Relaxed structures from a DFT study of Co at the coincidence interface of Ru(0001) with TiN(001)

They can include metastable forms and reference structures, such as a clean host or a free molecule. Learned potentials proposed many of the starting structures, and made any amorphous part.

A periodic cell (CoN44Ru95Ti44, net moment 1.1 μB), relaxed in r2SCAN with the first 38 atoms held:
184
Lattice="-2.7043 9.368 0 -10.8172 0 0 -0.429 -0.5017 21.4518" pbc="T T T"
Ti -2.168 0.465 18.149
N -4.201 0.799 18.135
Ti -6.295 1.341 18.107
N -8.354 1.766 18.148
Ti -3.885 2.95 18.144
N -5.932 3.42 18.097
Ti -7.97 3.885 18.119
Ti -5.561 5.494 18.135
N -7.658 6.037 18.132
Ti -9.691 6.379 18.146
N -5.207 7.596 18.126
Ti -7.274 8.098 18.121
N -9.36 8.602 18.129
N -10.891 -0.011 18.208
Ti -10.409 2.086 18.245
N -1.807 2.53 18.185
N -10.05 4.297 18.181
Ti -12.274 4.745 18.24
N -3.506 5.061 18.154
N -11.797 6.827 18.204
Ti -3.165 7.312 18.187
Ti -11.395 8.887 18.195
Ru -6.598 -0.209 20.249
Ru -7.976 2.171 20.239
Ru -5.228 7.061 20.241
Ru -3.906 0.036 20.282
Ru -2.406 2.287 20.295
Ru -9.383 4.516 20.277
Ru -3.836 4.66 20.254
Ru -7.951 6.779 20.281
Ru -1.024 -0.087 20.388
Ru -5.298 2.245 20.419
Ru -6.622 4.506 20.42
Ru -10.725 6.883 20.445
Ru -9.309 -0.116 20.604
Ru -13.286 6.917 20.571
Ru -10.657 2.24 20.667
Ru -11.979 4.565 20.661
Ru -4.796 1.175 0.989
Ru -2.084 1.177 1.028
Ru -6.159 3.499 1.041
Ru -3.443 3.53 1.042
Ru -7.501 5.833 1.02
Ru -4.797 5.892 1.013
Ru -8.837 8.175 1
Ru -6.152 8.231 0.956
Ru -7.47 1.17 1.07
Ru -8.827 3.531 1.124
Ru -3.462 8.205 1.061
Ru -10.219 1.184 1.207
Ru -11.59 3.515 1.203
Ru -10.182 5.877 1.151
Ru -2.121 5.863 1.153
Ru -11.557 8.216 1.19
Ru -6.136 0.393 3.17
Ru -3.445 0.396 3.174
Ru -0.766 0.389 3.238
Ru -7.496 2.734 3.195
Ru -4.792 2.738 3.185
Ru -2.121 2.722 3.219
Ru -8.846 5.086 3.201
Ru -6.137 5.088 3.184
Ru -3.468 5.075 3.196
Ru -10.202 7.432 3.227
Ru -7.487 7.429 3.163
Ru -4.81 7.428 3.184
Ru -8.852 0.41 3.259
Ru -10.207 2.752 3.268
Ru -11.564 5.095 3.264
Ru -12.931 7.43 3.261
Ru -7.51 1.18 5.34
Ru -4.782 1.184 5.304
Ru -6.147 3.523 5.301
Ru -7.505 5.862 5.3
Ru -4.777 5.887 5.346
Ru -8.856 8.204 5.303
Ru -6.131 8.222 5.324
Ru -10.225 1.186 5.394
Ru -2.084 1.182 5.391
Ru -11.575 3.525 5.38
Ru -8.866 3.531 5.361
Ru -3.427 3.539 5.373
Ru -10.214 5.876 5.371
Ru -2.104 5.876 5.381
Ru -11.576 8.22 5.392
Ru -3.453 8.216 5.39
Ru -6.15 0.395 7.37
Ru -7.531 2.738 7.408
Ru -4.773 2.753 7.414
Ru -8.865 5.092 7.441
Ru -6.137 5.112 7.374
Ru -7.489 7.417 7.356
Ru -3.439 0.404 7.508
Ru -2.095 2.719 7.549
Ru -11.55 5.114 7.519
Ru -3.456 5.085 7.524
Ru -10.238 7.442 7.486
Ru -4.817 7.431 7.548
Ru -8.876 0.44 7.553
Ru -0.738 0.384 7.604
Ru -10.206 2.783 7.55
Ru -12.916 7.437 7.571
Ru -6.166 3.555 9.348
Co -7.494 5.88 9.291
Ru -4.865 1.212 9.445
Ru -8.824 8.216 9.397
Ru -7.413 1.211 9.553
Ru -11.516 3.613 9.594
Ru -2.007 5.87 9.598
Ru -6.307 8.172 9.625
Ru -10.173 1.354 9.741
Ru -8.738 3.621 9.71
Ru -4.976 5.823 9.716
Ru -10.142 5.949 9.738
Ru -3.426 8.054 9.73
Ru -2.1 1.036 9.764
Ru -3.48 3.445 9.752
Ru -11.543 8.325 9.761
Ti -7.68 5.972 11.64
Ti -4.139 0.796 11.815
N -6.32 1.275 11.791
N -3.797 3.042 11.848
Ti -5.843 3.354 11.776
N -8.065 3.816 11.806
Ti -3.43 5.157 11.848
N -5.512 5.569 11.816
N -9.756 6.334 11.836
N -7.227 8.107 11.776
Ti -9.43 8.582 11.804
Ti -10.852 0.006 11.877
N -2.101 0.507 11.876
Ti -8.429 1.732 11.853
N -10.462 2.07 11.868
Ti -1.746 2.609 11.867
Ti -10.148 4.23 11.879
N -12.187 4.684 11.886
Ti -11.824 6.764 11.891
N -3.107 7.304 11.859
Ti -5.144 7.643 11.857
N -11.467 8.872 11.87
N -4.208 0.857 13.911
Ti -6.297 1.293 13.922
N -8.383 1.706 13.94
Ti -3.827 2.995 13.939
N -5.931 3.414 13.888
Ti -8.009 3.87 13.907
Ti -5.564 5.521 13.907
N -7.645 5.964 13.874
Ti -9.721 6.381 13.934
N -5.189 7.673 13.938
Ti -7.283 8.065 13.906
N -9.361 8.514 13.909
N -10.84 0.005 13.967
Ti -2.116 0.463 13.96
Ti -10.475 2.103 13.98
N -1.741 2.567 13.968
N -10.104 4.255 13.964
Ti -12.196 4.694 13.987
N -3.464 5.125 13.95
N -11.823 6.81 13.965
Ti -3.099 7.275 13.978
Ti -11.459 8.909 13.963
Ti -4.206 0.825 16.017
N -6.296 1.291 16.029
Ti -8.386 1.725 16.049
N -3.84 2.979 16.045
Ti -5.926 3.411 16.002
N -8.016 3.852 16.028
N -5.564 5.538 16.029
Ti -7.646 5.998 16.02
Ti -5.191 7.642 16.039
N -7.282 8.096 16.024
Ti -9.366 8.56 16.027
Ti -10.841 0.02 16.077
N -2.117 0.429 16.061
N -10.477 2.139 16.103
Ti -1.744 2.586 16.091
Ti -10.111 4.246 16.085
N -12.19 4.688 16.108
Ti -3.474 5.113 16.059
N -9.735 6.399 16.051
Ti -11.823 6.802 16.073
N -3.096 7.242 16.086
N -11.462 8.953 16.082

A periodic cell (CoN44Ru95Ti44, net moment 1.1 μB), relaxed in r2SCAN with the first 38 atoms held:
184
Lattice="-2.7043 9.368 0 -10.8172 0 0 -0.429 -0.5017 21.4518" pbc="T T T"
Ti -2.168 0.465 18.149
N -4.201 0.799 18.135
Ti -6.295 1.341 18.107
N -8.354 1.766 18.148
Ti -3.885 2.95 18.144
N -5.932 3.42 18.097
Ti -7.97 3.885 18.119
Ti -5.561 5.494 18.135
N -7.658 6.037 18.132
Ti -9.691 6.379 18.146
N -5.207 7.596 18.126
Ti -7.274 8.098 18.121
N -9.36 8.602 18.129
N -10.891 -0.011 18.208
Ti -10.409 2.086 18.245
N -1.807 2.53 18.185
N -10.05 4.297 18.181
Ti -12.274 4.745 18.24
N -3.506 5.061 18.154
N -11.797 6.827 18.204
Ti -3.165 7.312 18.187
Ti -11.395 8.887 18.195
Ru -6.598 -0.209 20.249
Ru -7.976 2.171 20.239
Ru -5.228 7.061 20.241
Ru -3.906 0.036 20.282
Ru -2.406 2.287 20.295
Ru -9.383 4.516 20.277
Ru -3.836 4.66 20.254
Ru -7.951 6.779 20.281
Ru -1.024 -0.087 20.388
Ru -5.298 2.245 20.419
Ru -6.622 4.506 20.42
Ru -10.725 6.883 20.445
Ru -9.309 -0.116 20.604
Ru -13.286 6.917 20.571
Ru -10.657 2.24 20.667
Ru -11.979 4.565 20.661
Ru -4.788 1.171 0.987
Ru -2.076 1.172 1.027
Ru -6.15 3.498 1.048
Ru -3.433 3.525 1.038
Ru -7.495 5.829 1.014
Ru -4.788 5.887 1.011
Ru -8.83 8.17 1.002
Ru -6.145 8.226 0.958
Ru -7.462 1.163 1.068
Ru -8.819 3.527 1.123
Ru -3.453 8.201 1.063
Ru -10.21 1.181 1.208
Ru -11.581 3.512 1.204
Ru -10.172 5.871 1.152
Ru -2.114 5.859 1.155
Ru -11.548 8.212 1.189
Ru -6.121 0.384 3.174
Ru -3.429 0.386 3.172
Ru -0.749 0.379 3.238
Ru -7.479 2.725 3.188
Ru -4.775 2.728 3.182
Ru -2.104 2.712 3.216
Ru -8.832 5.076 3.207
Ru -6.121 5.078 3.182
Ru -3.451 5.066 3.202
Ru -10.186 7.425 3.225
Ru -7.472 7.42 3.164
Ru -4.795 7.418 3.176
Ru -8.836 0.401 3.26
Ru -10.189 2.743 3.271
Ru -11.547 5.086 3.265
Ru -12.913 7.421 3.261
Ru -7.488 1.17 5.346
Ru -4.759 1.169 5.3
Ru -6.125 3.503 5.304
Ru -7.48 5.846 5.292
Ru -4.753 5.874 5.345
Ru -8.835 8.191 5.305
Ru -6.107 8.209 5.324
Ru -10.198 1.17 5.399
Ru -2.059 1.171 5.389
Ru -11.551 3.513 5.378
Ru -8.837 3.512 5.362
Ru -3.403 3.523 5.362
Ru -10.191 5.867 5.375
Ru -2.081 5.862 5.382
Ru -11.552 8.209 5.393
Ru -3.426 8.2 5.391
Ru -6.126 0.379 7.377
Ru -7.482 2.73 7.423
Ru -4.752 2.741 7.401
Ru -8.85 5.063 7.441
Ru -6.088 5.059 7.365
Ru -7.463 7.408 7.354
Ru -3.399 0.39 7.492
Ru -2.068 2.708 7.546
Ru -10.173 2.763 7.542
Ru -11.52 5.094 7.518
Ru -3.426 5.063 7.532
Ru -10.212 7.433 7.494
Ru -4.783 7.413 7.535
Ru -8.837 0.43 7.567
Ru -0.707 0.36 7.599
Ru -12.884 7.419 7.58
Co -6.108 3.515 9.294
Ru -7.434 5.842 9.342
Ru -4.813 1.186 9.422
Ru -8.789 8.193 9.412
Ru -7.353 1.237 9.589
Ru -11.468 3.582 9.587
Ru -1.987 5.827 9.605
Ru -6.265 8.196 9.606
Ru -10.142 1.322 9.722
Ru -3.48 3.435 9.731
Ru -8.681 3.588 9.74
Ru -4.897 5.77 9.692
Ru -3.397 8.028 9.741
Ru -2.056 1.029 9.763
Ru -10.133 5.931 9.768
Ru -11.499 8.322 9.755
Ti -5.922 3.395 11.647
Ti -4.156 0.809 11.812
N -6.355 1.293 11.779
N -3.83 3.057 11.83
N -8.077 3.818 11.821
N -5.523 5.576 11.804
Ti -7.732 6.046 11.765
Ti -5.156 7.639 11.849
N -7.252 8.13 11.79
Ti -9.448 8.591 11.809
Ti -10.873 0.02 11.875
N -2.115 0.52 11.871
Ti -8.452 1.724 11.86
N -10.481 2.081 11.866
Ti -1.761 2.624 11.855
Ti -10.16 4.227 11.879
N -12.214 4.705 11.884
Ti -3.444 5.151 11.86
N -9.785 6.35 11.856
Ti -11.843 6.781 11.899
N -3.123 7.315 11.865
N -11.482 8.881 11.874
N -4.224 0.873 13.904
Ti -6.308 1.323 13.911
N -8.399 1.713 13.945
Ti -3.858 2.998 13.919
N -5.944 3.423 13.866
Ti -8.021 3.865 13.909
Ti -5.576 5.513 13.902
N -7.656 5.974 13.893
Ti -9.748 6.384 13.949
N -5.202 7.68 13.935
Ti -7.292 8.097 13.922
N -9.376 8.529 13.915
N -10.854 0.014 13.967
Ti -2.128 0.473 13.954
Ti -10.491 2.113 13.981
N -1.759 2.577 13.963
N -10.119 4.262 13.966
Ti -12.209 4.7 13.987
N -3.479 5.13 13.95
N -11.84 6.819 13.97
Ti -3.114 7.287 13.979
Ti -11.472 8.917 13.97
Ti -4.213 0.832 16.012
N -6.302 1.298 16.024
N -3.849 2.983 16.039
Ti -5.932 3.416 16.011
N -8.021 3.853 16.028
N -5.569 5.54 16.028
Ti -7.65 6.006 16.011
Ti -5.196 7.644 16.039
N -7.288 8.103 16.03
Ti -9.373 8.566 16.031
Ti -10.851 0.026 16.077
N -2.124 0.434 16.059
Ti -8.393 1.726 16.05
N -10.485 2.143 16.103
Ti -1.752 2.59 16.09
Ti -10.119 4.246 16.089
N -12.199 4.691 16.108
Ti -3.482 5.112 16.055
N -9.743 6.403 16.056
Ti -11.83 6.809 16.074
N -3.103 7.246 16.086
N -11.469 8.958 16.084

A periodic cell (CoN44Ru95Ti44, net moment 1.4 μB), relaxed in r2SCAN with the first 38 atoms held:
184
Lattice="-2.7043 9.368 0 -10.8172 0 0 -0.429 -0.5017 21.4518" pbc="T T T"
Ti -2.168 0.465 18.149
N -4.201 0.799 18.135
Ti -6.295 1.341 18.107
N -8.354 1.766 18.148
Ti -3.885 2.95 18.144
N -5.932 3.42 18.097
Ti -7.97 3.885 18.119
Ti -5.561 5.494 18.135
N -7.658 6.037 18.132
Ti -9.691 6.379 18.146
N -5.207 7.596 18.126
Ti -7.274 8.098 18.121
N -9.36 8.602 18.129
N -10.891 -0.011 18.208
Ti -10.409 2.086 18.245
N -1.807 2.53 18.185
N -10.05 4.297 18.181
Ti -12.274 4.745 18.24
N -3.506 5.061 18.154
N -11.797 6.827 18.204
Ti -3.165 7.312 18.187
Ti -11.395 8.887 18.195
Ru -6.598 -0.209 20.249
Ru -7.976 2.171 20.239
Ru -5.228 7.061 20.241
Ru -3.906 0.036 20.282
Ru -2.406 2.287 20.295
Ru -9.383 4.516 20.277
Ru -3.836 4.66 20.254
Ru -7.951 6.779 20.281
Ru -1.024 -0.087 20.388
Ru -5.298 2.245 20.419
Ru -6.622 4.506 20.42
Ru -10.725 6.883 20.445
Ru -9.309 -0.116 20.604
Ru -13.286 6.917 20.571
Ru -10.657 2.24 20.667
Ru -11.979 4.565 20.661
Ru -4.801 1.177 0.989
Ru -2.092 1.178 1.028
Ru -6.166 3.501 1.041
Ru -3.451 3.531 1.044
Ru -7.509 5.833 1.012
Ru -4.805 5.892 1.016
Ru -8.845 8.177 1.008
Ru -6.161 8.232 0.957
Ru -7.476 1.172 1.068
Ru -8.835 3.535 1.126
Ru -2.131 5.863 1.149
Ru -3.469 8.208 1.06
Ru -10.229 1.185 1.207
Ru -11.6 3.515 1.201
Ru -10.188 5.878 1.152
Ru -11.567 8.219 1.188
Ru -6.147 0.396 3.168
Ru -3.46 0.399 3.181
Ru -0.782 0.393 3.243
Ru -7.509 2.739 3.19
Ru -4.806 2.741 3.186
Ru -2.135 2.726 3.219
Ru -8.86 5.088 3.206
Ru -6.15 5.091 3.186
Ru -3.483 5.078 3.199
Ru -10.214 7.436 3.215
Ru -7.5 7.433 3.168
Ru -4.827 7.432 3.172
Ru -8.869 0.412 3.259
Ru -10.222 2.754 3.268
Ru -11.58 5.096 3.26
Ru -12.948 7.433 3.256
Ru -7.531 1.188 5.329
Ru -4.801 1.189 5.306
Ru -6.164 3.525 5.301
Ru -7.526 5.871 5.293
Ru -8.879 8.208 5.305
Ru -6.152 8.229 5.33
Ru -10.249 1.191 5.394
Ru -2.114 1.188 5.394
Ru -11.599 3.53 5.379
Ru -8.887 3.534 5.358
Ru -3.449 3.538 5.374
Ru -10.239 5.882 5.361
Ru -4.794 5.9 5.356
Ru -2.125 5.879 5.376
Ru -11.6 8.224 5.382
Ru -3.474 8.222 5.392
Ru -6.182 0.396 7.353
Ru -7.551 2.745 7.396
Ru -4.802 2.752 7.437
Ru -8.916 5.09 7.427
Ru -6.145 5.109 7.362
Ru -7.529 7.452 7.369
Ru -8.906 0.443 7.542
Ru -3.48 0.406 7.538
Ru -11.576 5.12 7.519
Ru -3.476 5.086 7.523
Ru -4.844 7.449 7.54
Ru -10.258 7.453 7.459
Ru -0.777 0.391 7.607
Ru -2.12 2.726 7.565
Ru -10.242 2.792 7.552
Ru -12.938 7.449 7.56
Ru -7.517 5.878 9.333
Co -8.909 8.25 9.314
Ru -6.206 3.574 9.353
Ru -7.464 1.227 9.515
Ru -4.939 1.179 9.489
Ru -11.533 3.65 9.627
Ru -2.047 5.891 9.579
Ru -10.229 1.337 9.732
Ru -3.521 3.444 9.745
Ru -8.774 3.592 9.714
Ru -4.934 5.833 9.724
Ru -3.416 8.105 9.72
Ru -6.445 8.204 9.7
Ru -11.553 8.33 9.736
Ru -2.137 1.025 9.773
Ru -10.159 5.978 9.752
Ti -9.385 8.55 11.704
Ti -4.126 0.799 11.836
N -6.282 1.27 11.763
Ti -8.412 1.72 11.841
Ti -5.825 3.355 11.767
N -8.056 3.801 11.812
N -5.486 5.572 11.824
Ti -7.655 6.004 11.77
N -9.739 6.349 11.839
N -7.209 8.103 11.807
Ti -10.828 -0.005 11.889
N -2.084 0.502 11.879
N -10.449 2.06 11.866
Ti -1.736 2.595 11.863
N -3.784 3.044 11.851
Ti -10.128 4.234 11.88
N -12.168 4.667 11.875
Ti -3.411 5.156 11.859
Ti -11.813 6.766 11.888
N -3.084 7.3 11.862
Ti -5.119 7.649 11.851
N -11.441 8.864 11.857
N -4.195 0.858 13.918
Ti -6.288 1.276 13.911
N -8.368 1.698 13.932
Ti -3.818 2.996 13.943
N -5.919 3.409 13.888
Ti -7.997 3.852 13.905
Ti -5.544 5.52 13.914
N -7.631 5.959 13.897
Ti -9.718 6.392 13.938
N -5.173 7.673 13.941
Ti -7.268 8.079 13.923
N -9.348 8.515 13.89
N -10.823 0.001 13.97
Ti -2.102 0.459 13.961
Ti -10.462 2.1 13.976
N -1.729 2.563 13.968
N -10.091 4.253 13.964
Ti -12.181 4.683 13.983
N -3.449 5.123 13.954
N -11.811 6.809 13.963
Ti -3.085 7.273 13.982
Ti -11.429 8.908 13.954
Ti -4.2 0.825 16.017
N -6.29 1.288 16.025
Ti -8.38 1.721 16.046
N -3.834 2.978 16.046
Ti -5.92 3.408 16.006
N -8.01 3.847 16.029
N -5.555 5.536 16.033
Ti -7.642 5.997 16.011
Ti -5.183 7.642 16.042
N -7.276 8.096 16.03
Ti -9.362 8.558 16.032
Ti -10.832 0.018 16.076
N -2.109 0.428 16.063
N -10.47 2.137 16.101
Ti -1.736 2.584 16.092
Ti -10.105 4.244 16.086
N -12.183 4.687 16.107
Ti -3.466 5.112 16.06
N -9.731 6.399 16.053
Ti -11.814 6.803 16.07
N -3.088 7.241 16.088
N -11.454 8.952 16.078

A periodic cell (CoN44Ru95Ti44, net moment 1.4 μB), relaxed in r2SCAN with the first 38 atoms held:
184
Lattice="-2.7043 9.368 0 -10.8172 0 0 -0.429 -0.5017 21.4518" pbc="T T T"
Ti -2.168 0.465 18.149
N -4.201 0.799 18.135
Ti -6.295 1.341 18.107
N -8.354 1.766 18.148
Ti -3.885 2.95 18.144
N -5.932 3.42 18.097
Ti -7.97 3.885 18.119
Ti -5.561 5.494 18.135
N -7.658 6.037 18.132
Ti -9.691 6.379 18.146
N -5.207 7.596 18.126
Ti -7.274 8.098 18.121
N -9.36 8.602 18.129
N -10.891 -0.011 18.208
Ti -10.409 2.086 18.245
N -1.807 2.53 18.185
N -10.05 4.297 18.181
Ti -12.274 4.745 18.24
N -3.506 5.061 18.154
N -11.797 6.827 18.204
Ti -3.165 7.312 18.187
Ti -11.395 8.887 18.195
Ru -6.598 -0.209 20.249
Ru -7.976 2.171 20.239
Ru -5.228 7.061 20.241
Ru -3.906 0.036 20.282
Ru -2.406 2.287 20.295
Ru -9.383 4.516 20.277
Ru -3.836 4.66 20.254
Ru -7.951 6.779 20.281
Ru -1.024 -0.087 20.388
Ru -5.298 2.245 20.419
Ru -6.622 4.506 20.42
Ru -10.725 6.883 20.445
Ru -9.309 -0.116 20.604
Ru -13.286 6.917 20.571
Ru -10.657 2.24 20.667
Ru -11.979 4.565 20.661
Ru -4.782 1.173 0.993
Ru -2.069 1.173 1.024
Ru -6.146 3.496 1.042
Ru -3.427 3.525 1.033
Ru -7.488 5.83 1.017
Ru -4.783 5.886 1.011
Ru -8.824 8.169 0.998
Ru -6.14 8.225 0.954
Ru -7.457 1.163 1.07
Ru -8.813 3.525 1.123
Ru -3.448 8.201 1.061
Ru -10.202 1.18 1.208
Ru -11.575 3.511 1.205
Ru -10.167 5.871 1.151
Ru -2.104 5.86 1.156
Ru -11.541 8.211 1.188
Ru -6.11 0.383 3.166
Ru -3.416 0.385 3.165
Ru -0.735 0.377 3.234
Ru -7.47 2.723 3.192
Ru -4.763 2.727 3.183
Ru -2.092 2.711 3.22
Ru -8.822 5.076 3.203
Ru -6.109 5.077 3.179
Ru -3.44 5.065 3.191
Ru -10.176 7.423 3.227
Ru -7.463 7.42 3.166
Ru -4.781 7.415 3.174
Ru -8.823 0.398 3.261
Ru -10.178 2.74 3.273
Ru -11.534 5.085 3.266
Ru -12.899 7.419 3.263
Ru -7.468 1.165 5.346
Ru -4.743 1.163 5.301
Ru -6.113 3.497 5.293
Ru -7.469 5.847 5.289
Ru -4.73 5.873 5.342
Ru -8.82 8.193 5.306
Ru -6.09 8.202 5.31
Ru -10.178 1.167 5.398
Ru -2.037 1.172 5.378
Ru -11.534 3.51 5.379
Ru -8.82 3.51 5.362
Ru -3.387 3.524 5.36
Ru -10.176 5.87 5.379
Ru -2.061 5.859 5.383
Ru -11.53 8.205 5.404
Ru -3.405 8.199 5.39
Ru -6.075 5.079 7.342
Ru -6.094 0.387 7.387
Ru -3.381 0.385 7.446
Ru -7.48 2.708 7.426
Ru -4.716 2.714 7.395
Ru -8.836 5.062 7.44
Ru -7.444 7.407 7.351
Ru -2.049 2.701 7.546
Ru -10.151 2.756 7.541
Ru -11.5 5.09 7.522
Ru -3.406 5.06 7.52
Ru -10.177 7.439 7.523
Ru -4.75 7.414 7.527
Ru -8.806 0.423 7.572
Ru -0.682 0.359 7.593
Ru -12.858 7.407 7.587
Co -4.728 1.161 9.335
Ru -6.082 3.53 9.332
Ru -7.42 5.836 9.336
Ru -8.728 8.243 9.442
Ru -11.451 3.567 9.582
Ru -1.971 5.811 9.615
Ru -6.21 8.182 9.565
Ru -2.05 1.04 9.744
Ru -7.247 1.223 9.664
Ru -10.124 1.302 9.712
Ru -3.464 3.391 9.735
Ru -4.879 5.813 9.706
Ru -3.361 8.038 9.738
Ru -8.702 3.575 9.75
Ru -10.092 5.938 9.763
Ru -11.475 8.312 9.758
Ti -4.2 0.818 11.724
N -6.377 1.288 11.802
N -3.84 3.041 11.833
Ti -5.909 3.38 11.762
N -8.097 3.817 11.831
N -5.528 5.587 11.812
Ti -7.747 6.032 11.759
Ti -5.172 7.654 11.847
N -7.286 8.133 11.771
Ti -9.466 8.582 11.825
Ti -10.888 0.031 11.876
N -2.138 0.525 11.857
Ti -8.471 1.722 11.866
N -10.499 2.086 11.867
Ti -1.771 2.62 11.866
Ti -10.175 4.229 11.889
N -12.226 4.71 11.88
Ti -3.454 5.151 11.852
N -9.795 6.348 11.86
Ti -11.857 6.785 11.899
N -3.135 7.324 11.868
N -11.5 8.88 11.88
Ti -2.152 0.471 13.945
N -4.235 0.87 13.883
Ti -6.322 1.308 13.925
N -8.412 1.712 13.95
Ti -3.859 2.986 13.929
N -5.954 3.425 13.889
Ti -8.033 3.866 13.914
N -3.488 5.131 13.95
Ti -5.582 5.53 13.904
N -7.665 5.977 13.895
N -5.215 7.687 13.93
Ti -7.301 8.109 13.913
N -9.389 8.528 13.922
N -10.869 0.017 13.968
Ti -10.5 2.115 13.986
N -1.769 2.575 13.964
N -10.13 4.262 13.971
Ti -12.222 4.707 13.987
Ti -9.755 6.381 13.954
N -11.85 6.82 13.971
Ti -3.125 7.291 13.978
Ti -11.487 8.918 13.972
Ti -4.219 0.83 16.016
N -6.306 1.296 16.028
N -3.852 2.982 16.041
Ti -5.935 3.419 16.005
N -8.027 3.854 16.032
N -5.573 5.543 16.029
Ti -7.654 6.009 16.015
Ti -5.201 7.646 16.037
N -7.293 8.105 16.028
Ti -9.378 8.563 16.032
Ti -10.858 0.028 16.078
N -2.131 0.434 16.056
Ti -8.398 1.725 16.053
N -10.491 2.143 16.106
Ti -1.759 2.588 16.086
Ti -10.124 4.247 16.09
N -12.203 4.692 16.108
Ti -3.486 5.115 16.058
N -9.748 6.404 16.058
Ti -11.838 6.809 16.075
N -3.109 7.247 16.087
N -11.475 8.958 16.086
